Relaxed structures: amorphous Nb67Ta33 oxide

A learned potential made each cell by melting and quenching, and DFT then relaxed it at 0 K.

A cell of the glass, with its volume free (Nb19O70Ta9), relaxed in r2SCAN+rVV10:
98
Lattice="11.022 0 0 0 11.022 0 0 0 11.022" pbc="T T T"
O 9.593 0.349 0.134
O 1.44 3.557 0.228
Nb 0.138 2.248 0.265
O 9.638 3.356 0.401
Nb 1.726 5.458 0.73
Nb 7.949 10.462 0.664
O 7.368 1.331 0.936
O 3.612 5.539 0.92
O 5.536 7.344 0.909
O 4.686 1.835 1.037
O 6.381 4.361 0.992
Nb 10.448 7.669 0.978
O 0.986 0.75 1.086
O 10.818 5.601 1.134
O 9.114 8.914 1.359
O 1.488 7.405 1.476
O 4.149 10.531 1.598
Nb 5.279 5.672 1.772
Nb 6.47 2.612 1.922
Ta 9.57 4.309 2.168
O 7.167 10.199 2.348
O 10.844 2.548 2.401
O 8.684 5.983 2.394
O 1.93 4.775 2.726
O 2.54 1.932 2.837
O 8.026 3.285 2.774
O 4.58 3.861 2.777
O 1.348 9.966 2.768
Nb 0.4 0.747 2.924
Nb 4.108 0.785 2.934
O 9.697 0.095 3.007
O 10.728 7.551 3.18
O 5.827 1.495 3.35
Ta 1.527 8.234 3.363
O 5.423 6.23 3.522
Nb 2.957 3.678 3.714
O 10.413 4.843 3.804
O 3.092 7.339 3.949
Nb 8.266 9.958 3.923
O 8.277 8.17 4.007
Ta 9.341 6.442 4.323
O 3.526 10.653 4.276
O 1.039 0.713 4.76
O 7.622 5.743 4.766
O 3.647 2.096 5.07
O 6.933 10.467 5.089
O 3.923 4.684 5.237
Ta 4.474 6.674 5.212
O 1.159 8.749 5.2
O 1.629 3.879 5.425
O 9.668 10.139 5.363
O 5.393 8.325 5.478
Nb 2.616 0.506 5.812
O 9.98 7.606 5.822
O 9.565 5.184 6.037
O 10.237 2.514 6.165
Nb 10.789 9.188 6.421
Ta 0.155 4.344 6.509
Nb 7.48 5.193 6.575
O 5.77 5.882 6.598
O 3.288 7.014 6.651
Nb 6.161 9.561 6.667
Nb 3.486 3.365 6.76
O 4.17 10.646 6.782
O 7.345 3.407 6.897
O 2.284 1.934 7.14
O 1.711 10.399 7.193
O 0.849 5.971 7.284
O 7.6 8.651 7.317
O 6.758 0.315 7.456
O 5.023 2.679 7.503
O 10.275 10.937 7.755
Nb 10.237 1.87 7.877
O 3.044 4.632 8.008
O 8.326 5.998 8.102
Nb 6.679 1.937 8.182
O 0.128 3.548 8.254
Ta 2.406 6.507 8.287
O 10.316 8.599 8.336
O 5.064 9.026 8.305
Nb 3.257 9.938 8.4
O 2.16 8.398 8.628
O 8.595 2.058 8.702
Nb 8.605 7.658 8.895
O 3.382 0.541 9.446
O 4.136 6.711 9.417
O 0.235 1.194 9.59
O 6.928 7.624 9.686
Ta 10.378 10.294 9.689
O 5.885 1.513 9.789
O 8.584 9.639 9.836
O 1.552 6.053 10.018
Ta 5.146 8.025 10.181
O 3.815 9.421 10.393
O 9.515 7.062 10.461
O 0.221 9.066 10.831
O 6.216 10.105 10.806
Ta 4.678 0.312 10.863

A cell of the glass, with its volume free (Nb19O70Ta9), relaxed in r2SCAN+rVV10:
98
Lattice="11.4611 0 0 0 11.4611 0 0 0 11.4611" pbc="T T T"
Ta 7.46 8.618 0.177
O 4.016 11.346 0.243
Ta 9.674 5.553 0.316
O 0.359 0.54 0.805
O 3.8 8.283 0.767
O 0.003 8.07 0.922
Ta 9.985 11.314 0.945
O 9.29 3.833 1.037
O 6.119 9.697 0.972
O 6.445 2.515 1.084
O 9.011 9.567 1.106
O 8.907 1.219 1.507
Nb 4.527 1.675 1.575
Ta 4.359 9.849 1.749
O 6.951 7.385 1.799
Nb 7.92 2.944 2.044
O 2.708 1.563 2.143
O 9.653 6.427 2.126
O 2.507 10.322 2.213
O 5.109 0.164 2.434
Ta 1.294 0.295 2.427
O 11.005 10.389 2.416
Nb 10.461 8.498 2.513
O 7.621 4.72 2.836
O 0.014 1.817 3.053
O 4.935 2.747 3.118
Ta 7.876 6.629 3.143
O 4.788 9.176 3.487
O 8.95 8.209 3.639
O 7.833 2.094 3.763
O 0.271 8.261 3.789
O 1.084 0.024 4.399
O 9.77 0.128 4.401
O 6.975 10.683 4.522
O 2.982 3.77 4.574
O 6.834 6.786 4.749
Nb 11.215 1.594 4.84
O 1.273 6.26 4.913
Nb 8.125 0.65 4.955
Ta 4.776 3.051 4.957
O 11.452 3.568 4.951
Nb 5.286 9.977 5.148
O 5.565 4.642 5.309
O 3.936 11.251 5.299
Nb 1.508 4.487 5.453
O 2.094 9.401 5.608
Ta 0.887 7.994 5.653
O 6.123 1.802 5.821
O 9.564 2.025 5.937
Nb 5.535 6.466 6.137
O 5.137 8.392 6.12
O 1.14 1.548 6.214
O 10.552 8.244 6.236
Nb 2.073 11.321 6.241
O 3.754 2.282 6.432
O 3.636 6.007 6.381
O 8.336 0.134 6.883
O 5.924 10.867 6.955
O 1.474 4.657 7.267
Nb 4.991 1.188 7.377
O 1.437 7.366 7.395
O 0.917 10.699 7.526
O 6.409 5.918 7.586
O 7.824 9.03 7.59
O 3.364 0.142 7.794
Nb 9.147 1.709 7.829
O 8.318 3.449 7.793
O 8.847 6.45 7.845
Ta 9.547 8.262 7.829
Nb 2.709 6.091 8.077
O 10.776 1.368 8.52
O 10.167 9.937 8.455
Nb 7.23 10.683 8.499
O 5.266 2.475 8.677
Nb 7.918 5.018 8.683
O 4.252 7.01 8.671
O 3.338 4.423 8.969
O 7.971 0.896 9.103
O 5.487 11.375 9.232
O 10.652 7.513 9.296
Nb 0.109 11.041 9.333
O 1.825 0.284 9.829
O 3.569 9.28 9.815
O 6.47 4.557 9.869
Nb 3.629 11.034 9.867
O 9.137 4.833 10.039
O 2.138 6.855 10.014
Nb 4.709 3.863 10.064
O 7.653 9.751 10.099
O 0.683 9.452 10.226
Nb 4.244 7.294 10.627
Nb 0.488 7.598 10.599
O 6.038 7.698 10.624
O 10.072 11.34 10.563
O 4.345 5.51 11.152
O 8.646 7.111 11.247
O 4.141 2.577 11.29
O 11.42 5.739 11.314
